Relaxed surfaces of DyNaTi2O6 (Pmn21)

Miller indices refer to the conventional cell with roughly a = 7.6 Å, b = 5.5 Å, c = 5.3 Å. A slab's termination, or an adsorbate's site, needn't be the most stable one. Unless it was free, the lattice is the bulk crystal's, which may come from another functional.

A (010) slab (4 Dy, 4 Na, 24 O and 8 Ti atoms), relaxed in r2SCAN:
40
Lattice="5.2825 0 0 0 7.5587 0 0 0 25.6997" pbc="T T F"
O 0.962 2.201 7.804
O 0.962 5.357 7.804
Na 0.012 0 8.416
O 3.165 3.779 8.432
O 2.516 0 8.679
Ti 2.423 1.961 8.718
Ti 2.423 5.598 8.718
Dy 5.233 3.779 9.066
O 4.275 1.616 9.901
O 4.275 5.943 9.901
O 1.648 2.15 10.347
O 1.648 5.409 10.347
Dy 2.764 0 11.047
O 4.972 3.779 11.327
Ti 5.223 1.867 11.513
Ti 5.223 5.692 11.513
O 0.596 0 11.612
Na 2.602 3.779 11.746
O 3.707 1.48 12.527
O 3.707 6.078 12.527
O 1.066 2.299 13.173
O 1.066 5.26 13.173
Na 5.243 0 13.954
O 3.237 3.779 14.088
Ti 2.582 1.913 14.186
Ti 2.582 5.646 14.186
O 2.331 0 14.372
Dy 0.123 3.779 14.653
O 4.289 1.63 15.352
O 4.289 5.929 15.352
O 1.634 2.163 15.798
O 1.634 5.396 15.798
Dy 2.592 0 16.633
Ti 5.064 1.818 16.982
O 5.157 3.779 17.02
Ti 5.064 5.74 16.982
O 0.524 0 17.268
Na 2.653 3.779 17.284
O 3.603 1.578 17.896
O 3.603 5.981 17.896

A (210) slab (8 Dy, 8 Na, 48 O and 16 Ti atoms), relaxed in r2SCAN:
80
Lattice="5.2825 0 0 0 13.3212 0 0 0 28.0408" pbc="T T F"
O 5.282 10.128 7.532
O 0.608 3.292 7.67
Na 0.07 7.958 8.115
O 3.321 0.935 8.488
O 3.908 5.643 8.603
O 2.33 7.94 8.702
Dy 0.109 1.455 8.773
Ti 0.05 4.501 8.81
Ti 5.273 11.203 8.819
O 1.039 12.766 8.914
O 3.528 11.564 9.403
O 1.285 5.46 9.784
Ti 2.871 6.653 9.783
Ti 2.739 13.308 9.852
O 4.845 3.257 10.048
Dy 2.697 9.583 10.121
Na 2.638 3.467 10.327
O 0.567 10.174 10.272
O 4.249 7.784 10.505
O 1.525 1.453 10.66
O 4.176 0.747 10.992
O 1.563 7.803 11.298
O 3.337 5.421 11.606
Na 0.031 12.107 11.709
O 2.289 12.268 11.741
Ti 0.122 2.249 11.767
Ti 0.096 8.878 11.838
Dy 0.262 5.891 11.863
O 3.708 9.933 12.069
O 1.118 3.797 12.265
O 3.743 2.866 12.605
Dy 2.804 0.817 12.952
O 1.071 10.012 13.008
Ti 2.842 4.474 13.139
Ti 2.694 11.131 13.138
O 0.594 1.223 13.235
O 4.952 7.659 13.175
Na 2.711 7.957 13.363
O 4.142 12.274 13.666
O 1.598 5.939 13.841
O 4.239 5.238 14.199
O 1.5 12.224 14.375
Na 0.07 3.219 14.678
O 3.235 9.954 14.806
Ti 0.053 0.046 14.903
O 2.311 3.518 14.866
Ti 0.201 6.703 14.901
O 3.712 1.165 15.032
Dy 0.162 10.359 15.089
O 1.102 8.31 15.436
O 3.759 7.38 15.776
O 1.067 1.244 15.972
Ti 2.737 2.298 16.203
Dy 2.903 5.285 16.178
Ti 2.763 8.928 16.274
O 4.93 12.23 16.3
Na 2.672 12.391 16.332
O 0.696 5.756 16.435
O 4.205 3.374 16.743
O 1.535 10.43 17.048
O 4.167 9.724 17.38
O 1.608 3.393 17.535
Na 5.28 7.709 17.714
O 3.208 1.002 17.768
Dy 0.055 1.594 17.92
O 2.203 7.92 17.993
Ti 0.098 11.19 18.189
Ti 0.23 4.523 18.258
O 3.926 5.716 18.256
O 0.887 12.934 18.638
O 3.68 11.732 19.127
Ti 2.691 6.676 19.231
Ti 2.632 13.295 19.222
O 4.972 3.236 19.339
Dy 2.75 9.721 19.268
O 1.267 5.534 19.438
O 0.679 10.242 19.553
Na 2.711 3.219 19.926
O 3.249 7.884 20.371
O 2.64 1.048 20.508

A (110) slab (6 Dy, 6 Na, 36 O and 12 Ti atoms), relaxed in r2SCAN:
60
Lattice="5.2825 0 0 0 9.3389 0 0 0 28.8816" pbc="T T F"
O 3.231 1.846 7.63
O 0.471 4.51 7.677
O 0.904 0.433 7.956
Dy 5.187 2.377 8.139
Ti 2.39 0.812 8.822
Ti 5.265 5.313 9.145
O 3.815 6.431 9.415
Na 0.025 8.474 9.761
O 1.544 2.014 9.99
O 4.77 3.776 9.956
O 4.233 1.188 10.122
O 2.348 8.616 10.065
Na 2.571 3.982 10.283
O 1.196 5.99 10.382
Ti 2.843 7 10.898
Ti 0.019 2.293 11.236
O 4.226 7.921 11.835
Dy 2.819 0.54 11.921
O 3.276 5.389 12.083
O 1.102 3.655 12.233
O 3.727 2.622 12.284
O 0.631 0.901 12.356
Dy 0.192 5.71 12.518
O 1.567 7.699 12.528
Ti 2.729 3.942 13.269
Ti 0.165 8.611 13.425
O 3.754 0.215 13.97
Na 0.065 2.322 14.322
O 4.966 7.004 14.31
O 1.583 5.108 14.415
O 4.225 4.393 14.466
O 2.324 2.497 14.572
Na 2.706 7.179 14.56
O 1.113 9.286 14.912
Ti 2.806 0.89 15.456
Ti 0.088 5.559 15.613
O 4.209 1.802 16.354
Dy 2.833 3.791 16.363
O 3.273 8.6 16.526
O 3.743 5.846 16.649
O 1.085 6.878 16.598
O 0.634 4.112 16.798
O 1.585 1.58 17.046
Dy 0.178 8.961 16.961
Ti 2.66 7.208 17.646
Ti 0.202 2.501 17.984
O 3.837 3.51 18.499
Na 5.213 5.519 18.599
O 4.989 0.885 18.817
O 1.592 8.313 18.76
O 2.128 5.725 18.926
O 4.185 7.487 18.892
Na 2.666 1.026 19.121
O 1.174 3.069 19.467
Ti 2.624 4.188 19.736
Ti 5.031 8.689 20.06
Dy 2.546 7.124 20.743
O 3.545 9.068 20.926
O 3.112 4.991 21.204
O 0.59 7.654 21.252

A (211) slab (8 Dy, 8 Na, 48 O and 16 Ti atoms), relaxed in r2SCAN with the first 32 atoms held:
80
Lattice="7.6148 0 0 -0.2857 10.7256 0 0 0 25.7282" pbc="T T F"
O 2.883 0.689 10.917
Na 2.552 8.796 11.402
Dy 6.139 8.843 11.356
Ti 4.68 0.644 11.481
O 2.784 5.615 11.474
Ti 0.729 6.035 11.509
O 6.548 6.599 11.468
Ti 0.993 0.589 11.592
Na 2.958 3.253 11.581
Ti 4.658 5.924 11.563
Dy 6.84 3.099 11.734
O 6.734 0.676 11.901
O 1.174 2.256 12.572
O 5.154 4.402 12.556
O 4.308 9.839 12.606
O 1.214 7.494 12.696
O 4.328 1.787 13.038
O 0.643 4.9 13.033
O 1.204 10.312 13.106
O 4.385 7.013 13.173
O 6.548 8.715 13.599
Dy 2.475 6.143 14.037
O 2.883 3.899 14.149
Na 6.502 6.096 14.084
O 6.734 2.916 14.156
Ti 0.993 3.224 14.244
Ti 4.68 3.336 14.191
Ti 0.729 8.67 14.162
Na 6.908 0.554 14.262
Ti 4.658 8.616 14.273
Dy 3.175 0.4 14.415
O 2.784 8.702 14.582
O 1.056 4.986 7.891
O 4.103 7.062 7.878
O 0.565 10.315 7.899
O 4.431 1.577 7.98
O 6.525 3.314 8.315
Na 6.558 0.708 8.553
Na 6.521 6.012 8.622
Dy 2.554 0.768 8.759
Ti 0.682 3.559 8.844
O 2.676 9.243 8.836
Ti 4.754 3.062 8.916
O 6.427 8.385 8.892
Ti 4.404 8.471 8.888
Ti 0.63 8.873 8.932
O 2.763 3.341 8.975
Dy 2.794 5.756 9.058
O 0.702 1.74 9.887
O 4.79 4.968 9.872
O 1.163 7.064 9.868
O 4.897 10.249 10.056
O 0.394 4.448 10.44
O 5.11 2.318 10.548
O 4.307 7.628 10.505
O 0.473 9.668 10.596
O 1.433 1.651 15.215
O 5.261 4.795 15.325
O 0.652 7.055 15.252
O 4.833 10.279 15.274
O 4.596 2.217 15.745
O 5.081 7.617 15.826
O 0.381 9.722 15.818
O 0.739 4.31 15.889
O 2.888 5.966 16.509
Dy 6.549 3.261 16.703
Ti 4.808 5.713 16.792
Ti 0.963 6.16 16.835
O 2.999 0.298 16.911
Ti 4.975 0.313 16.92
Ti 1.153 0.884 16.869
Na 2.865 3.41 16.913
O 6.715 1.032 16.962
Na 2.91 8.592 17.039
Dy 6.714 8.437 17.068
O 6.667 6.112 17.287
O 1.068 2.316 17.813
O 4.865 4.275 17.823
O 1.042 7.595 17.874
O 5.029 9.622 17.917

A (100) slab (4 Dy, 4 Na, 24 O and 8 Ti atoms), relaxed in r2SCAN with the first 15 atoms held:
40
Lattice="5.2825 0 0 0 5.4846 0 0 0 28.9556" pbc="T T F"
O 3.657 2.438 12.951
O 4.133 5.271 13.038
Ti 2.72 4.029 13.319
Ti 0.079 1.455 13.359
O 1.492 0.214 13.64
O 1.016 3.047 13.727
O 4.882 1.244 15.229
Na 2.632 1.554 15.229
O 3.17 3.975 15.229
Dy 0.096 4.5 15.229
O 1.016 3.047 16.731
O 1.492 0.214 16.818
Ti 0.079 1.455 17.098
Ti 2.72 4.029 17.139
O 4.133 5.271 17.419
O 5.02 1.184 7.67
O 3.113 3.997 7.686
Na 2.7 1.615 7.79
Dy 5.176 4.533 7.93
O 1.003 3.066 9.183
O 1.562 0.216 9.313
Ti 0.01 1.499 9.518
Ti 2.628 4.091 9.517
O 4.213 5.213 9.824
O 3.656 2.397 9.902
Dy 2.712 0.988 11.465
O 0.525 1.51 11.452
Na 5.273 3.925 11.502
O 2.27 4.235 11.452
O 3.669 2.454 17.539
O 0.547 1.495 19.013
O 2.206 4.22 19.024
Dy 2.798 1.023 19.131
Na 5.194 3.914 19.144
O 3.757 2.569 20.575
O 4.136 5.422 20.622
Ti 0.145 1.289 20.81
Ti 2.527 3.951 20.822
O 1.584 0.242 21.135
O 1.132 2.944 21.308
